Relaxed surfaces of ZnTeSb2Cs6 (R-3m)

Miller indices refer to the conventional cell with roughly a = 6.4 Å, c = 46.0 Å. A slab's termination, or an adsorbate's site, needn't be the most stable one. Unless it was free, the lattice is the bulk crystal's, which may come from another functional.

A (0001) slab (6 Cs, 2 Sb, 1 Te and 1 Zn atoms), relaxed in r2SCAN+rVV10 with the first 3 atoms held:
10
Lattice="6.3959 0 0 -3.1979 5.539 0 0 0 28.9539" pbc="T T F"
Cs 3.198 1.846 13.252
Sb 0 3.693 14.54
Cs 0 0 15.937
Cs 0 0 8.275
Te 3.198 1.846 9.43
Cs 0 3.693 10.726
Zn 0 3.693 17.011
Cs 3.198 1.846 18.01
Sb 0 3.693 19.483
Cs 0 0 20.769

A (01-12) slab (18 Cs, 6 Sb, 3 Te and 3 Zn atoms), relaxed in r2SCAN+rVV10:
30
Lattice="6.3959 0 0 0 15.5609 0 0 0 31.2371" pbc="T T F"
Cs 0 13.407 8.115
Cs 3.198 8.094 8.98
Cs 0 2.857 9.207
Sb 3.198 11.809 9.701
Zn 3.198 14.259 10.094
Te 0 6.454 10.361
Sb 3.198 1.115 10.614
Cs 0 10.148 11.281
Cs 3.198 4.761 11.793
Cs 0 14.879 12.168
Cs 3.198 12.347 13.592
Cs 0 6.82 14.198
Cs 3.198 1.466 14.588
Sb 0 10.513 15.159
Te 3.198 5.152 15.619
Zn 0 12.932 15.619
Sb 0 15.351 16.078
Cs 3.198 8.837 16.649
Cs 0 3.484 17.04
Cs 3.198 13.517 17.645
Cs 0 10.985 19.069
Cs 3.198 5.543 19.444
Cs 0 0.156 19.956
Sb 3.198 9.189 20.623
Te 0 3.85 20.876
Zn 3.198 11.605 21.144
Sb 3.198 14.055 21.537
Cs 0 7.446 22.03
Cs 3.198 2.21 22.257
Cs 0 12.457 23.122

A (01-15) slab (18 Cs, 6 Sb, 3 Te and 3 Zn atoms), relaxed in r2SCAN+rVV10 with the first 15 atoms held:
30
Lattice="6.3959 0 0 3.1979 17.7124 0 0 0 31.251" pbc="T T F"
Sb 6.396 5.384 12.759
Cs 6.396 12.728 12.917
Cs 3.198 3.23 13.607
Te 3.198 10.691 13.836
Cs 6.396 0.439 14.066
Cs 6.396 8.653 14.755
Sb 6.396 15.997 14.914
Cs 3.198 13.936 15.818
Zn 3.198 0.391 16.2
Cs 6.396 4.559 16.582
Sb 3.198 2.497 17.486
Cs 3.198 9.841 17.644
Cs 6.396 0.343 18.334
Te 6.396 7.804 18.563
Cs 6.396 15.265 18.793
Cs 3.198 15.583 8.279
Cs 3.198 3.141 9.142
Te 6.396 13.625 9.274
Cs 3.198 11.745 10.057
Sb 6.396 1.186 10.153
Cs 6.396 16.863 11.149
Zn 6.396 3.338 11.372
Cs 3.198 7.376 11.919
Cs 3.198 5.891 19.266
Sb 3.198 12.995 19.662
Cs 6.396 10.986 20.603
Zn 3.198 15.106 20.951
Cs 3.198 1.602 21.386
Sb 3.198 17.286 22.121
Cs 6.396 15.261 23.161

A (0 1 -1 11) slab (24 Cs, 8 Sb, 4 Te and 4 Zn atoms), relaxed in r2SCAN+rVV10 with the first 11 atoms held:
40
Lattice="6.3959 0 0 3.1979 25.3177 0 0 0 30.2606" pbc="T T F"
Zn 6.396 3.101 13.477
Sb 6.396 22.502 14.804
Cs 3.198 24.817 14.822
Cs 3.198 20.252 14.873
Cs 3.198 15.772 15.039
Te 6.396 13.538 15.13
Cs 3.198 11.305 15.222
Cs 3.198 2.26 15.438
Cs 3.198 6.825 15.387
Sb 6.396 4.574 15.456
Zn 6.396 23.975 16.784
Cs 6.396 8.155 7.902
Cs 6.396 3.71 8.249
Sb 3.198 5.983 8.326
Zn 3.198 7.641 10.162
Sb 6.396 1.613 11.508
Cs 6.396 24.806 11.525
Cs 3.198 4.039 11.657
Te 3.198 17.892 11.946
Cs 6.396 19.982 11.894
Cs 6.396 15.807 11.963
Cs 6.396 6.715 12.068
Cs 6.396 11.179 12.087
Sb 3.198 9.088 12.175
Sb 3.198 17.98 18.09
Cs 6.396 15.882 18.156
Cs 6.396 20.354 18.184
Cs 6.396 6.976 18.343
Cs 6.396 11.224 18.271
Te 3.198 9.218 18.406
Cs 6.396 2.356 18.633
Cs 3.198 23.058 18.678
Sb 3.198 0.087 18.8
Zn 3.198 19.41 20.112
Te 6.396 4.897 21.428
Cs 3.198 2.852 21.541
Cs 3.198 7.083 21.555
Sb 3.198 21.022 21.985
Cs 6.396 23.221 22.069
Cs 6.396 18.813 22.328

A (01-15) slab (36 Cs, 12 Sb, 6 Te and 6 Zn atoms), relaxed in r2SCAN+rVV10 with the first 26 atoms held:
60
Lattice="12.7917 0 0 3.1979 17.7124 0 0 0 30.5615" pbc="T T F"
Cs 3.198 9.004 12.688
Cs 9.594 9.004 12.688
Te 3.198 16.464 12.917
Te 9.594 16.464 12.917
Cs 6.396 6.213 13.147
Cs 12.792 6.213 13.147
Cs 6.396 14.427 13.836
Cs 12.792 14.427 13.836
Sb 3.198 4.059 13.995
Sb 9.594 4.059 13.995
Cs 6.396 1.997 14.899
Cs 12.792 1.997 14.899
Zn 3.198 6.165 15.281
Zn 9.594 6.165 15.281
Cs 6.396 10.332 15.663
Cs 12.792 10.332 15.663
Sb 3.198 8.271 16.567
Sb 9.594 8.271 16.567
Cs 3.198 15.615 16.725
Cs 9.594 15.615 16.725
Cs 6.396 6.117 17.415
Cs 12.792 6.117 17.415
Te 6.396 13.578 17.644
Te 12.792 13.578 17.644
Cs 3.198 3.326 17.874
Cs 9.594 3.326 17.874
Cs 9.607 8.71 8.198
Cs 3.2 8.942 8.167
Te 9.592 1.141 8.694
Cs 9.72 17.424 9.235
Cs 15.893 17.504 9.253
Sb 6.342 7.047 9.391
Sb 12.862 7.024 9.38
Cs 9.594 4.671 9.898
Cs 3.21 4.976 10.1
Zn 6.368 9.232 10.536
Zn 12.826 9.198 10.546
Cs 3.157 13.158 10.947
Cs 9.625 13.121 10.971
Sb 6.376 11.319 11.882
Sb 12.803 11.265 11.922
Cs 9.59 0.747 12.361
Cs 3.201 0.673 12.638
Cs 3.195 11.656 17.924
Cs 9.598 11.582 18.201
Sb 6.384 1.064 18.639
Sb 12.811 1.011 18.679
Cs 6.437 16.884 19.615
Cs 12.76 16.921 19.591
Zn 6.362 3.131 20.015
Zn 12.82 3.098 20.026
Cs 3.186 7.354 20.462
Cs 9.594 7.659 20.664
Sb 6.326 5.305 21.182
Sb 12.846 5.283 21.171
Cs 6.493 12.538 21.308
Cs 12.666 12.618 21.326
Te 9.595 11.189 21.868
Cs 3.196 3.388 22.394
Cs 9.581 3.62 22.363

A (0 1 -1 11) slab (48 Cs, 16 Sb, 8 Te and 8 Zn atoms), relaxed in r2SCAN+rVV10:
80
Lattice="12.7917 0 0 3.1979 25.3177 0 0 0 29.6086" pbc="T T F"
Zn 12.791 0.315 8.249
Cs 3.198 21.768 8.827
Cs 9.591 22.074 9.387
Cs 9.596 17.529 9.478
Cs 3.195 17.459 9.554
Sb 6.392 19.692 9.569
Sb 12.793 19.702 9.591
Cs 3.191 8.256 9.839
Cs 3.356 3.344 9.946
Cs 9.602 8.258 9.875
Cs 3.203 12.436 9.923
Cs 9.589 12.448 9.881
Cs 9.432 3.35 9.976
Te 6.397 10.357 10.009
Te 12.791 10.372 10.011
Cs 6.313 24.413 10.322
Cs 12.871 24.413 10.323
Sb 6.395 0.978 10.391
Sb 12.789 1.434 10.482
Zn 6.365 21.002 11.65
Zn 12.821 21.015 11.67
Sb 3.199 15.138 12.713
Sb 9.592 15.15 12.666
Te 3.22 5.842 12.842
Cs 6.408 12.839 12.828
Cs 12.78 12.847 12.828
Te 9.572 5.839 12.887
Cs 6.4 17.413 12.863
Cs 12.787 17.411 12.867
Cs 6.389 8.057 12.986
Cs 12.8 8.061 12.962
Cs 6.374 3.624 13.298
Cs 12.811 3.801 13.383
Cs 3.196 20.09 13.555
Cs 9.596 20.095 13.572
Sb 6.394 22.339 13.727
Sb 12.793 22.356 13.744
Cs 3.204 24.578 13.719
Cs 9.587 24.57 13.748
Zn 3.2 16.435 14.822
Zn 9.592 16.427 14.787
Cs 3.205 8.292 15.861
Cs 9.588 8.284 15.89
Sb 6.398 10.523 15.882
Sb 12.79 10.506 15.864
Cs 3.196 12.767 16.037
Cs 9.596 12.772 16.053
Cs 9.574 3.744 16.226
Cs 3.22 3.92 16.31
Cs 6.403 24.805 16.623
Cs 12.784 24.801 16.647
Te 12.814 1.705 16.721
Cs 6.392 15.449 16.745
Cs 12.796 15.451 16.742
Te 6.373 1.702 16.766
Cs 6.384 20.024 16.781
Cs 12.804 20.015 16.78
Sb 3.2 17.712 16.942
Sb 9.593 17.724 16.896
Zn 12.763 11.847 17.939
Zn 6.426 11.86 17.959
Sb 9.597 6.11 19.126
Sb 3.199 6.567 19.217
Cs 6.478 8.449 19.287
Cs 12.712 8.449 19.286
Cs 12.954 4.194 19.632
Te 6.395 22.505 19.6
Te 12.792 22.49 19.598
Cs 6.238 4.2 19.662
Cs 3.202 20.414 19.728
Cs 9.589 20.426 19.685
Cs 3.19 24.604 19.733
Cs 9.601 24.606 19.77
Sb 6.399 13.17 20.039
Sb 12.79 13.16 20.018
Cs 3.196 15.333 20.131
Cs 9.597 15.403 20.054
Cs 3.201 10.788 20.221
Cs 9.594 11.094 20.782
Zn 9.594 7.229 21.36

A (0001) slab (12 Cs, 4 Sb, 2 Te and 2 Zn atoms), relaxed in r2SCAN+rVV10:
20
Lattice="6.3959 0 0 0 11.078 0 0 0 31.4964" pbc="T T F"
Cs 3.198 0.488 6.898
Te 0 10.518 8.069
Cs 0 7.386 9.526
Cs 0 0.268 11.692
Cs 3.198 5.419 12.167
Sb 3.198 1.899 13.289
Sb 0 7.363 13.269
Cs 3.198 9.291 14.485
Cs 0 3.674 14.864
Zn 3.198 1.846 15.748
Zn 0 7.385 15.748
Cs 0 0.019 16.632
Cs 3.198 5.479 17.011
Sb 3.198 1.794 18.207
Sb 0 7.407 18.227
Cs 3.198 9.352 19.329
Cs 0 3.425 19.804
Cs 0 7.384 21.97
Te 0 4.253 23.427
Cs 3.198 3.205 24.598

A (0001) slab (12 Cs, 4 Sb, 2 Te and 2 Zn atoms), relaxed in r2SCAN+rVV10 with the first 11 atoms held:
20
Lattice="6.3959 0 0 -3.1979 5.539 0 0 0 44.0703" pbc="T T F"
Sb 0 3.693 14.54
Cs 0 0 15.937
Zn 0 3.693 17.008
Cs 3.198 1.846 18.079
Sb 0 3.693 19.476
Cs 0 0 20.764
Cs 0 3.693 23.306
Te 0 0 24.566
Cs 3.198 1.846 25.826
Cs 0 0 28.369
Sb 3.198 1.846 29.657
Cs 0 0 8.283
Te 3.198 1.846 9.427
Cs 0 3.693 10.728
Cs 3.198 1.846 13.235
Cs 0 3.693 31.015
Zn 3.198 1.846 32.125
Cs 0 0 33.107
Sb 3.198 1.846 34.591
Cs 0 3.693 35.867
